Relaxed surfaces of NiV2O6 (Pbcn)

Miller indices refer to the conventional cell with roughly a = 13.2 Å, b = 5.4 Å, c = 4.8 Å. A slab's termination, or an adsorbate's site, needn't be the most stable one. Unless it was free, the lattice is the bulk crystal's, which may come from another functional.

A (010) slab with O added as an adsorbate (Ni16O97V32, net moment 34 μB), relaxed in r2SCAN+U with the first 48 atoms held:
145
Lattice="9.5758 0 0 0 13.3807 0 0 0 24.4542" pbc="T T F"
O 1.752 1.886 5.298
O 6.538 1.888 5.295
O 0.638 11.492 5.295
O 5.424 11.493 5.297
O 4.299 3.391 6.099
O 9.087 3.391 6.098
O 2.736 5.584 6.099
O 7.523 5.584 6.096
O 4.442 7.795 6.098
O 9.229 7.795 6.094
O 2.878 9.988 6.098
O 7.666 9.988 6.098
Ni 1.194 6.69 6.518
Ni 5.983 6.689 6.518
V 0.927 2.389 6.553
V 5.715 2.389 6.552
V 1.462 10.991 6.551
V 6.25 10.991 6.552
V 8.296 4.586 7.149
V 8.457 8.792 7.148
V 3.509 4.586 7.151
V 3.667 8.793 7.15
Ni 3.589 -0.001 7.478
Ni 8.376 -0.001 7.48
O 0.375 1.019 7.46
O 5.165 1.018 7.458
O 1.979 3.436 7.533
O 6.768 3.434 7.531
O 0.409 9.944 7.532
O 5.198 9.944 7.532
O 2.012 12.362 7.457
O 6.801 12.36 7.459
O 0.226 5.417 7.624
O 5.017 5.416 7.625
O 2.161 7.963 7.623
O 6.951 7.963 7.623
O 2.666 5.42 8.79
O 7.453 5.418 8.79
O 4.51 7.961 8.79
O 9.297 7.961 8.789
O 2.833 1.147 8.905
O 7.62 1.146 8.907
O 4.373 3.381 8.937
O 9.162 3.381 8.937
O 2.803 10 8.936
O 7.591 10.001 8.938
O 4.344 12.233 8.906
O 9.132 12.233 8.908
Ni 1.194 0.001 9.056
Ni 5.982 13.378 9.055
V 1.214 4.522 9.219
V 6.001 4.524 9.219
V 1.174 8.857 9.218
V 5.962 8.859 9.22
V 3.646 2.178 9.981
V 8.423 2.183 9.982
V 3.529 11.202 9.982
V 8.328 11.198 9.984
Ni 3.587 6.69 10.072
Ni 8.376 6.689 10.084
O 1.951 3.311 10.267
O 6.741 3.315 10.271
O 0.46 5.583 10.282
O 5.252 5.586 10.284
O 1.924 7.795 10.281
O 6.716 7.796 10.282
O 0.435 10.066 10.271
O 5.226 10.068 10.266
O 0.283 1.289 10.38
O 5.076 1.286 10.378
O 2.1 12.096 10.377
O 6.893 12.093 10.381
O 2.683 1.285 11.563
O 7.469 1.299 11.573
O 4.496 12.095 11.563
O 9.281 12.083 11.573
O 4.364 3.31 11.686
O 9.141 3.317 11.683
O 2.869 5.583 11.667
O 7.648 5.585 11.695
O 4.309 7.795 11.662
O 9.102 7.797 11.689
O 2.815 10.071 11.681
O 7.61 10.066 11.689
Ni 1.194 6.687 11.872
Ni 5.984 6.694 11.87
V 1.252 2.18 11.963
V 6.038 2.202 11.98
V 1.137 11.182 11.978
V 5.927 11.2 11.964
V 3.635 4.537 12.735
V 8.422 4.518 12.74
V 3.544 8.844 12.729
V 8.332 8.857 12.743
Ni 3.59 0.001 12.877
Ni 8.374 -0.001 12.891
O 0.443 1.143 13.035
O 5.234 1.153 13.042
O 1.994 3.378 13.007
O 6.785 3.391 13.036
O 0.392 9.993 13.032
O 5.18 10.002 13.007
O 1.944 12.231 13.039
O 6.732 12.235 13.04
O 0.294 5.412 13.155
O 5.091 5.424 13.168
O 2.088 7.959 13.162
O 6.881 7.968 13.155
O 2.671 5.399 14.305
O 4.5 7.981 14.301
O 4.408 3.431 14.413
O 9.179 3.419 14.408
O 7.443 5.449 14.401
O 9.307 7.947 14.379
O 2.763 9.956 14.409
O 7.57 9.958 14.42
Ni 5.979 0.003 14.472
O 2.775 1.018 14.461
O 7.56 1.017 14.492
O 4.401 12.368 14.461
O 9.194 12.359 14.493
Ni 1.198 13.378 14.477
V 1.172 4.536 14.768
V 5.92 4.589 14.827
V 1.264 8.8 14.82
V 5.997 8.845 14.769
V 3.37 2.359 15.379
V 8.123 2.384 15.393
Ni 3.586 6.689 15.434
V 3.802 11.028 15.377
V 8.629 10.995 15.399
Ni 8.385 6.71 15.515
O 1.961 3.358 15.847
O 0.433 5.547 15.8
O 6.719 7.821 15.798
O 5.205 10.024 15.849
O 6.708 3.392 15.865
O 5.119 5.576 15.866
O 2.053 7.804 15.857
O 0.469 9.984 15.865
O 4.216 1.819 16.607
O 8.961 1.87 16.634
O 7.799 11.508 16.645
O 2.952 11.574 16.599
O 8.491 6.885 17.252

A (010) slab with O added as an adsorbate (Ni16O97V32, net moment 34 μB), relaxed in r2SCAN+U with the first 48 atoms held:
145
Lattice="9.5758 0 0 0 13.3807 0 0 0 24.4542" pbc="T T F"
O 1.752 1.886 5.298
O 6.538 1.888 5.295
O 0.638 11.492 5.295
O 5.424 11.493 5.297
O 4.299 3.391 6.099
O 9.087 3.391 6.098
O 2.736 5.584 6.099
O 7.523 5.584 6.096
O 4.442 7.795 6.098
O 9.229 7.795 6.094
O 2.878 9.988 6.098
O 7.666 9.988 6.098
Ni 1.194 6.69 6.518
Ni 5.983 6.689 6.518
V 0.927 2.389 6.553
V 5.715 2.389 6.552
V 1.462 10.991 6.551
V 6.25 10.991 6.552
V 8.296 4.586 7.149
V 8.457 8.792 7.148
V 3.509 4.586 7.151
V 3.667 8.793 7.15
Ni 3.589 -0.001 7.478
Ni 8.376 -0.001 7.48
O 0.375 1.019 7.46
O 5.165 1.018 7.458
O 1.979 3.436 7.533
O 6.768 3.434 7.531
O 0.409 9.944 7.532
O 5.198 9.944 7.532
O 2.012 12.362 7.457
O 6.801 12.36 7.459
O 0.226 5.417 7.624
O 5.017 5.416 7.625
O 2.161 7.963 7.623
O 6.951 7.963 7.623
O 2.666 5.42 8.79
O 7.453 5.418 8.79
O 4.51 7.961 8.79
O 9.297 7.961 8.789
O 2.833 1.147 8.905
O 7.62 1.146 8.907
O 4.373 3.381 8.937
O 9.162 3.381 8.937
O 2.803 10 8.936
O 7.591 10.001 8.938
O 4.344 12.233 8.906
O 9.132 12.233 8.908
Ni 1.194 0.001 9.056
Ni 5.982 13.378 9.055
V 1.215 4.522 9.22
V 6.001 4.524 9.219
V 1.173 8.857 9.218
V 5.962 8.859 9.219
V 3.647 2.177 9.981
V 8.423 2.182 9.982
V 3.529 11.202 9.982
V 8.328 11.198 9.983
Ni 3.588 6.69 10.072
Ni 8.376 6.69 10.084
O 1.951 3.312 10.266
O 6.741 3.314 10.27
O 0.46 5.585 10.282
O 5.253 5.586 10.283
O 1.924 7.795 10.281
O 6.716 7.796 10.282
O 0.436 10.065 10.27
O 5.226 10.069 10.266
O 0.283 1.289 10.381
O 5.076 1.285 10.377
O 2.1 12.096 10.378
O 6.893 12.092 10.381
O 2.682 1.285 11.563
O 7.47 1.298 11.573
O 4.495 12.096 11.564
O 9.283 12.083 11.573
O 4.362 3.31 11.685
O 9.14 3.317 11.686
O 2.869 5.585 11.665
O 7.648 5.584 11.693
O 4.308 7.797 11.664
O 9.104 7.797 11.692
O 2.815 10.071 11.685
O 7.613 10.065 11.687
Ni 1.193 6.687 11.872
Ni 5.984 6.694 11.872
V 1.252 2.18 11.963
V 6.039 2.201 11.98
V 1.138 11.181 11.981
V 5.925 11.201 11.964
V 3.634 4.539 12.733
V 8.421 4.521 12.742
V 3.543 8.842 12.733
V 8.332 8.86 12.742
Ni 3.588 0 12.879
Ni 8.376 0 12.893
O 0.444 1.145 13.038
O 5.233 1.152 13.041
O 1.995 3.379 13.007
O 6.785 3.389 13.035
O 0.392 9.992 13.035
O 5.182 10.002 13.007
O 1.944 12.229 13.042
O 6.733 12.237 13.039
O 0.294 5.412 13.155
O 5.09 5.424 13.167
O 2.087 7.957 13.167
O 6.883 7.969 13.155
O 2.675 5.397 14.305
O 4.501 7.984 14.304
O 4.413 3.426 14.416
O 9.181 3.42 14.418
O 7.442 5.439 14.395
O 9.31 7.942 14.393
O 2.764 9.955 14.416
O 7.572 9.961 14.418
Ni 5.979 0.003 14.473
O 2.774 1.017 14.461
O 7.558 1.02 14.493
O 4.402 12.365 14.462
O 9.194 12.361 14.493
Ni 1.197 13.379 14.473
V 1.177 4.534 14.771
V 5.915 4.583 14.831
V 1.262 8.799 14.831
V 6 8.847 14.77
V 3.372 2.354 15.382
V 8.123 2.384 15.4
Ni 3.588 6.691 15.432
V 3.805 11.027 15.382
V 8.629 10.998 15.4
Ni 8.377 6.691 15.511
O 0.45 5.556 15.798
O 6.726 7.824 15.797
O 1.967 3.357 15.852
O 6.707 3.394 15.871
O 5.118 5.576 15.867
O 2.058 7.805 15.866
O 0.469 9.987 15.871
O 5.209 10.023 15.852
O 4.22 1.808 16.606
O 8.957 1.868 16.641
O 7.795 11.514 16.642
O 2.958 11.572 16.607
O 8.383 6.703 17.255

A (010) slab with O2H added as an adsorbate (HNi16O98V32, net moment 31 μB), relaxed in r2SCAN+U with the first 48 atoms held:
147
Lattice="9.5758 0 0 0 13.3807 0 0 0 24.4542" pbc="T T F"
O 1.752 1.886 5.298
O 6.538 1.888 5.295
O 0.638 11.492 5.295
O 5.424 11.493 5.297
O 4.299 3.391 6.099
O 9.087 3.391 6.098
O 2.736 5.584 6.099
O 7.523 5.584 6.096
O 4.442 7.795 6.098
O 9.229 7.795 6.094
O 2.878 9.988 6.098
O 7.666 9.988 6.098
Ni 1.194 6.69 6.518
Ni 5.983 6.689 6.518
V 0.927 2.389 6.553
V 5.715 2.389 6.552
V 1.462 10.991 6.551
V 6.25 10.991 6.552
V 8.296 4.586 7.149
V 8.457 8.792 7.148
V 3.509 4.586 7.151
V 3.667 8.793 7.15
Ni 3.589 -0.001 7.478
Ni 8.376 -0.001 7.48
O 0.375 1.019 7.46
O 5.165 1.018 7.458
O 1.979 3.436 7.533
O 6.768 3.434 7.531
O 0.409 9.944 7.532
O 5.198 9.944 7.532
O 2.012 12.362 7.457
O 6.801 12.36 7.459
O 0.226 5.417 7.624
O 5.017 5.416 7.625
O 2.161 7.963 7.623
O 6.951 7.963 7.623
O 2.666 5.42 8.79
O 7.453 5.418 8.79
O 4.51 7.961 8.79
O 9.297 7.961 8.789
O 2.833 1.147 8.905
O 7.62 1.146 8.907
O 4.373 3.381 8.937
O 9.162 3.381 8.937
O 2.803 10 8.936
O 7.591 10.001 8.938
O 4.344 12.233 8.906
O 9.132 12.233 8.908
Ni 5.981 0 9.056
Ni 1.194 13.378 9.056
V 1.214 4.525 9.218
V 6.001 4.523 9.219
V 1.173 8.86 9.219
V 5.963 8.858 9.218
V 3.634 2.184 9.981
V 8.43 2.18 9.981
V 3.539 11.197 9.983
V 8.322 11.201 9.985
Ni 3.588 6.692 10.081
Ni 8.376 6.693 10.073
O 1.952 3.312 10.268
O 6.737 3.31 10.264
O 0.462 5.586 10.281
O 5.247 5.584 10.283
O 1.928 7.797 10.282
O 6.714 7.796 10.281
O 0.44 10.068 10.266
O 5.226 10.067 10.27
O 0.286 1.286 10.38
O 5.069 1.29 10.382
O 2.108 12.093 10.38
O 6.891 12.095 10.379
O 2.68 1.291 11.575
O 7.465 1.288 11.569
O 4.498 12.088 11.575
O 9.289 12.093 11.566
O 4.344 3.316 11.692
O 9.137 3.31 11.681
O 2.855 5.587 11.682
O 7.646 5.584 11.661
O 4.316 7.795 11.684
O 9.101 7.798 11.671
O 2.829 10.066 11.69
O 7.613 10.07 11.685
Ni 1.192 6.698 11.87
Ni 5.981 6.691 11.871
V 1.249 2.189 11.973
V 6.031 2.181 11.965
V 1.146 11.197 11.97
V 5.927 11.186 11.975
V 3.616 4.529 12.742
V 8.398 4.523 12.724
V 3.552 8.849 12.747
V 8.344 8.854 12.739
Ni 3.59 0.002 12.9
Ni 8.38 0 12.885
O 5.229 1.15 13.047
O 0.445 1.15 13.044
O 1.987 3.384 13.023
O 6.773 3.383 13.007
O 0.402 10.004 13.013
O 5.19 9.994 13.028
O 1.95 12.238 13.044
O 6.74 12.23 13.037
O 0.283 5.423 13.152
O 5.07 5.419 13.159
O 2.099 7.965 13.164
O 6.888 7.959 13.163
O 7.436 5.415 14.305
O 9.322 7.979 14.322
O 4.371 3.448 14.44
O 9.167 3.438 14.404
O 2.628 5.438 14.357
O 4.524 7.944 14.365
O 2.79 9.961 14.418
O 7.57 9.951 14.416
Ni 1.194 0 14.474
O 2.775 1.015 14.514
O 7.565 1.019 14.481
O 4.413 12.365 14.492
O 9.192 12.363 14.473
Ni 5.996 13.372 14.464
V 1.112 4.624 14.779
V 5.932 4.584 14.782
V 1.25 8.825 14.798
V 6.026 8.786 14.798
V 3.294 2.41 15.402
V 8.128 2.386 15.386
Ni 8.359 6.706 15.423
V 3.848 11 15.398
V 8.61 11.009 15.386
Ni 3.581 6.669 15.596
O 1.875 3.394 15.846
O 6.719 3.385 15.848
O 0.318 5.601 15.836
O 5.224 5.614 15.826
O 2.017 7.842 15.851
O 6.825 7.808 15.854
O 0.449 10.012 15.856
O 5.252 9.991 15.859
O 8.961 1.881 16.64
O 7.772 11.537 16.626
O 4.053 1.958 16.724
O 3.024 11.511 16.653
O 2.86 5.793 17.309
O 3.557 4.768 17.769
H 2.881 4.167 18.152

A (010) slab with O2H added as an adsorbate (HNi16O98V32, net moment 33 μB), relaxed in r2SCAN+U with the first 48 atoms held:
147
Lattice="9.5758 0 0 0 13.3807 0 0 0 24.4542" pbc="T T F"
O 1.752 1.886 5.298
O 6.538 1.888 5.295
O 0.638 11.492 5.295
O 5.424 11.493 5.297
O 4.299 3.391 6.099
O 9.087 3.391 6.098
O 2.736 5.584 6.099
O 7.523 5.584 6.096
O 4.442 7.795 6.098
O 9.229 7.795 6.094
O 2.878 9.988 6.098
O 7.666 9.988 6.098
Ni 1.194 6.69 6.518
Ni 5.983 6.689 6.518
V 0.927 2.389 6.553
V 5.715 2.389 6.552
V 1.462 10.991 6.551
V 6.25 10.991 6.552
V 8.296 4.586 7.149
V 8.457 8.792 7.148
V 3.509 4.586 7.151
V 3.667 8.793 7.15
Ni 3.589 -0.001 7.478
Ni 8.376 -0.001 7.48
O 0.375 1.019 7.46
O 5.165 1.018 7.458
O 1.979 3.436 7.533
O 6.768 3.434 7.531
O 0.409 9.944 7.532
O 5.198 9.944 7.532
O 2.012 12.362 7.457
O 6.801 12.36 7.459
O 0.226 5.417 7.624
O 5.017 5.416 7.625
O 2.161 7.963 7.623
O 6.951 7.963 7.623
O 2.666 5.42 8.79
O 7.453 5.418 8.79
O 4.51 7.961 8.79
O 9.297 7.961 8.789
O 2.833 1.147 8.905
O 7.62 1.146 8.907
O 4.373 3.381 8.937
O 9.162 3.381 8.937
O 2.803 10 8.936
O 7.591 10.001 8.938
O 4.344 12.233 8.906
O 9.132 12.233 8.908
Ni 5.981 0 9.056
Ni 1.194 13.379 9.056
V 1.214 4.525 9.218
V 6.001 4.523 9.219
V 1.173 8.86 9.219
V 5.962 8.859 9.218
V 3.635 2.184 9.982
V 8.43 2.18 9.982
V 3.54 11.196 9.983
V 8.322 11.2 9.985
Ni 3.588 6.692 10.08
Ni 8.376 6.693 10.073
O 1.951 3.312 10.267
O 6.736 3.311 10.265
O 0.463 5.587 10.28
O 5.248 5.585 10.283
O 1.929 7.799 10.282
O 6.714 7.797 10.281
O 0.44 10.068 10.265
O 5.226 10.069 10.269
O 0.285 1.285 10.379
O 5.069 1.289 10.382
O 2.108 12.093 10.381
O 6.891 12.095 10.379
O 2.68 1.29 11.574
O 7.464 1.289 11.569
O 4.499 12.092 11.576
O 9.291 12.095 11.567
O 4.345 3.315 11.693
O 9.136 3.309 11.68
O 2.856 5.587 11.678
O 7.645 5.584 11.659
O 4.318 7.796 11.683
O 9.103 7.8 11.669
O 2.832 10.069 11.69
O 7.617 10.072 11.685
Ni 1.194 6.699 11.87
Ni 5.982 6.692 11.87
V 1.249 2.189 11.972
V 6.03 2.184 11.966
V 1.149 11.202 11.971
V 5.928 11.191 11.974
V 3.615 4.532 12.742
V 8.399 4.525 12.723
V 3.557 8.851 12.746
V 8.349 8.857 12.737
Ni 3.59 0.007 12.904
Ni 8.382 0.002 12.886
O 0.445 1.151 13.046
O 5.23 1.151 13.049
O 1.985 3.383 13.02
O 6.771 3.384 13.009
O 0.406 10.006 13.013
O 5.194 9.996 13.026
O 1.951 12.241 13.047
O 6.742 12.233 13.039
O 0.281 5.425 13.149
O 5.07 5.42 13.157
O 2.104 7.967 13.165
O 6.893 7.961 13.162
O 2.627 5.432 14.345
O 7.437 5.415 14.304
O 9.328 7.981 14.322
O 4.374 3.447 14.442
O 9.168 3.439 14.405
O 4.531 7.947 14.363
O 2.794 9.963 14.419
O 7.575 9.952 14.417
Ni 1.195 0.005 14.478
O 2.778 1.017 14.519
O 7.567 1.021 14.484
O 4.415 12.367 14.496
O 9.194 12.365 14.477
Ni 5.997 13.375 14.465
V 1.115 4.62 14.779
V 5.932 4.582 14.78
V 1.256 8.826 14.798
V 6.033 8.785 14.797
V 3.301 2.41 15.411
V 8.13 2.388 15.388
Ni 8.365 6.705 15.417
V 3.854 10.999 15.4
V 8.616 11.009 15.387
Ni 3.581 6.665 15.588
O 1.882 3.401 15.844
O 0.327 5.603 15.838
O 5.22 5.612 15.824
O 6.72 3.386 15.85
O 2.024 7.845 15.854
O 6.83 7.805 15.853
O 0.454 10.014 15.856
O 5.259 9.991 15.858
O 8.962 1.884 16.644
O 7.781 11.534 16.631
O 4.069 1.956 16.725
O 3.035 11.505 16.66
O 2.831 5.738 17.285
O 3.647 4.87 17.858
H 3.101 4.451 18.553

A (010) slab with O2H added as an adsorbate (HNi16O98V32, net moment 33 μB), relaxed in r2SCAN+U with the first 48 atoms held:
147
Lattice="9.5758 0 0 0 13.3807 0 0 0 24.4542" pbc="T T F"
O 1.752 1.886 5.298
O 6.538 1.888 5.295
O 0.638 11.492 5.295
O 5.424 11.493 5.297
O 4.299 3.391 6.099
O 9.087 3.391 6.098
O 2.736 5.584 6.099
O 7.523 5.584 6.096
O 4.442 7.795 6.098
O 9.229 7.795 6.094
O 2.878 9.988 6.098
O 7.666 9.988 6.098
Ni 1.194 6.69 6.518
Ni 5.983 6.689 6.518
V 0.927 2.389 6.553
V 5.715 2.389 6.552
V 1.462 10.991 6.551
V 6.25 10.991 6.552
V 8.296 4.586 7.149
V 8.457 8.792 7.148
V 3.509 4.586 7.151
V 3.667 8.793 7.15
Ni 3.589 -0.001 7.478
Ni 8.376 -0.001 7.48
O 0.375 1.019 7.46
O 5.165 1.018 7.458
O 1.979 3.436 7.533
O 6.768 3.434 7.531
O 0.409 9.944 7.532
O 5.198 9.944 7.532
O 2.012 12.362 7.457
O 6.801 12.36 7.459
O 0.226 5.417 7.624
O 5.017 5.416 7.625
O 2.161 7.963 7.623
O 6.951 7.963 7.623
O 2.666 5.42 8.79
O 7.453 5.418 8.79
O 4.51 7.961 8.79
O 9.297 7.961 8.789
O 2.833 1.147 8.905
O 7.62 1.146 8.907
O 4.373 3.381 8.937
O 9.162 3.381 8.937
O 2.803 10 8.936
O 7.591 10.001 8.938
O 4.344 12.233 8.906
O 9.132 12.233 8.908
Ni 5.982 0 9.056
Ni 1.195 13.379 9.055
V 1.214 4.524 9.218
V 6.001 4.523 9.219
V 1.173 8.859 9.219
V 5.963 8.858 9.218
V 3.636 2.183 9.982
V 8.429 2.181 9.982
V 3.54 11.196 9.983
V 8.323 11.2 9.984
Ni 3.588 6.691 10.08
Ni 8.376 6.691 10.074
O 1.951 3.312 10.267
O 6.736 3.311 10.265
O 0.463 5.586 10.282
O 5.248 5.584 10.284
O 1.928 7.797 10.282
O 6.714 7.796 10.281
O 0.439 10.068 10.265
O 5.226 10.068 10.269
O 0.285 1.285 10.378
O 5.069 1.288 10.381
O 2.107 12.092 10.38
O 6.891 12.095 10.38
O 2.68 1.288 11.573
O 7.463 1.287 11.568
O 4.498 12.09 11.575
O 9.289 12.094 11.567
O 4.345 3.314 11.692
O 9.136 3.309 11.68
O 2.857 5.587 11.678
O 7.646 5.584 11.662
O 4.318 7.795 11.681
O 9.104 7.798 11.67
O 2.831 10.066 11.688
O 7.616 10.07 11.686
Ni 1.194 6.695 11.872
Ni 5.982 6.69 11.872
V 1.249 2.188 11.97
V 6.03 2.182 11.967
V 1.147 11.2 11.968
V 5.928 11.19 11.974
V 3.615 4.53 12.742
V 8.4 4.524 12.726
V 3.557 8.851 12.743
V 8.35 8.857 12.736
Ni 3.59 0.001 12.9
Ni 8.377 0.001 12.884
O 0.441 1.15 13.041
O 5.228 1.147 13.047
O 1.984 3.382 13.017
O 6.772 3.381 13.009
O 0.404 10.004 13.013
O 5.192 9.995 13.024
O 1.949 12.237 13.043
O 6.737 12.231 13.042
O 0.28 5.422 13.155
O 5.069 5.419 13.163
O 2.104 7.966 13.165
O 6.894 7.959 13.162
O 2.627 5.423 14.345
O 7.433 5.409 14.311
O 9.33 7.978 14.323
O 4.376 3.442 14.435
O 9.169 3.435 14.41
O 4.534 7.943 14.356
O 7.575 9.947 14.417
O 2.796 9.962 14.416
Ni 1.191 0.005 14.47
O 2.773 1.017 14.505
O 7.563 1.019 14.481
O 4.41 12.365 14.501
O 9.191 12.365 14.475
Ni 5.99 13.376 14.469
V 1.119 4.604 14.788
V 5.928 4.577 14.789
V 1.255 8.827 14.795
V 6.038 8.776 14.795
V 3.312 2.398 15.405
V 8.129 2.381 15.388
Ni 8.374 6.695 15.417
V 3.858 10.992 15.402
V 8.614 11.008 15.385
Ni 3.574 6.666 15.563
O 1.89 3.389 15.842
O 5.212 5.595 15.846
O 6.72 3.381 15.852
O 0.34 5.595 15.85
O 6.834 7.795 15.852
O 2.025 7.852 15.855
O 0.455 10.016 15.853
O 5.264 9.982 15.855
O 8.96 1.871 16.642
O 7.781 11.53 16.632
O 4.107 1.919 16.691
O 3.044 11.485 16.671
O 2.943 5.694 17.28
O 3.285 6.422 18.332
H 2.994 5.884 19.095

A (010) slab with O2H added as an adsorbate (HNi16O98V32, net moment 31 μB), relaxed in r2SCAN+U with the first 48 atoms held:
147
Lattice="9.5758 0 0 0 13.3807 0 0 0 24.4542" pbc="T T F"
O 1.752 1.886 5.298
O 6.538 1.888 5.295
O 0.638 11.492 5.295
O 5.424 11.493 5.297
O 4.299 3.391 6.099
O 9.087 3.391 6.098
O 2.736 5.584 6.099
O 7.523 5.584 6.096
O 4.442 7.795 6.098
O 9.229 7.795 6.094
O 2.878 9.988 6.098
O 7.666 9.988 6.098
Ni 1.194 6.69 6.518
Ni 5.983 6.689 6.518
V 0.927 2.389 6.553
V 5.715 2.389 6.552
V 1.462 10.991 6.551
V 6.25 10.991 6.552
V 8.296 4.586 7.149
V 8.457 8.792 7.148
V 3.509 4.586 7.151
V 3.667 8.793 7.15
Ni 3.589 -0.001 7.478
Ni 8.376 -0.001 7.48
O 0.375 1.019 7.46
O 5.165 1.018 7.458
O 1.979 3.436 7.533
O 6.768 3.434 7.531
O 0.409 9.944 7.532
O 5.198 9.944 7.532
O 2.012 12.362 7.457
O 6.801 12.36 7.459
O 0.226 5.417 7.624
O 5.017 5.416 7.625
O 2.161 7.963 7.623
O 6.951 7.963 7.623
O 2.666 5.42 8.79
O 7.453 5.418 8.79
O 4.51 7.961 8.79
O 9.297 7.961 8.789
O 2.833 1.147 8.905
O 7.62 1.146 8.907
O 4.373 3.381 8.937
O 9.162 3.381 8.937
O 2.803 10 8.936
O 7.591 10.001 8.938
O 4.344 12.233 8.906
O 9.132 12.233 8.908
Ni 1.194 0.001 9.056
Ni 5.983 0 9.057
V 1.215 4.52 9.219
V 6.001 4.521 9.219
V 1.173 8.858 9.217
V 5.961 8.857 9.217
V 3.642 2.178 9.984
V 8.425 2.182 9.985
V 3.537 11.199 9.98
V 8.328 11.194 9.983
Ni 3.589 6.687 10.073
Ni 8.376 6.687 10.079
O 1.95 3.313 10.267
O 6.738 3.313 10.27
O 0.461 5.584 10.28
O 5.25 5.584 10.282
O 1.928 7.796 10.277
O 6.717 7.795 10.279
O 0.438 10.071 10.269
O 5.226 10.068 10.263
O 0.281 1.287 10.381
O 5.072 1.286 10.381
O 2.106 12.094 10.38
O 6.892 12.092 10.386
O 2.678 1.29 11.567
O 7.467 1.298 11.577
O 4.504 12.09 11.57
O 9.284 12.098 11.577
O 4.354 3.312 11.691
O 9.138 3.317 11.688
O 2.867 5.583 11.671
O 7.646 5.585 11.682
O 4.319 7.799 11.659
O 9.112 7.794 11.674
O 2.833 10.069 11.685
O 7.619 10.069 11.684
Ni 1.199 6.683 11.861
Ni 5.983 6.686 11.866
V 1.245 2.186 11.971
V 6.037 2.2 11.983
V 1.136 11.199 11.972
V 5.941 11.203 11.965
V 3.625 4.532 12.745
V 8.416 4.534 12.746
V 8.343 8.844 12.738
V 3.581 8.867 12.723
Ni 3.591 0.001 12.888
Ni 8.376 0.004 12.905
O 0.441 1.145 13.044
O 5.231 1.151 13.045
O 1.984 3.38 13.016
O 6.775 3.393 13.033
O 0.404 10.002 13.022
O 5.19 9.994 13.01
O 1.95 12.235 13.039
O 2.109 7.954 13.146
O 6.889 7.958 13.146
O 6.735 12.232 13.052
O 0.291 5.418 13.153
O 5.08 5.426 13.165
O 2.64 5.405 14.322
O 9.337 7.942 14.326
O 4.53 7.959 14.311
O 4.395 3.44 14.42
O 9.171 3.418 14.405
O 7.446 5.455 14.378
O 2.783 9.942 14.413
O 7.585 9.932 14.409
Ni 1.205 0.004 14.473
Ni 5.968 0.003 14.479
O 2.78 1.024 14.471
O 7.553 1.01 14.499
O 4.397 12.355 14.484
O 9.209 12.357 14.505
V 1.266 8.727 14.733
V 1.134 4.551 14.789
V 5.945 4.608 14.807
V 6.035 8.795 14.782
V 3.356 2.38 15.388
V 8.116 2.383 15.397
Ni 3.597 6.675 15.431
V 3.828 10.989 15.389
V 8.642 10.977 15.385
Ni 8.359 6.674 15.659
O 0.336 5.533 15.824
O 2.032 7.758 15.82
O 6.785 7.778 15.82
O 5.244 9.984 15.845
O 1.936 3.375 15.855
O 6.714 3.397 15.86
O 5.14 5.585 15.859
O 0.438 9.925 15.886
O 4.196 1.85 16.624
O 8.949 1.879 16.646
O 2.991 11.493 16.638
O 7.818 11.453 16.65
H 0.045 9.034 17.114
O 8.873 7.321 17.492
O 9.384 8.447 17.922
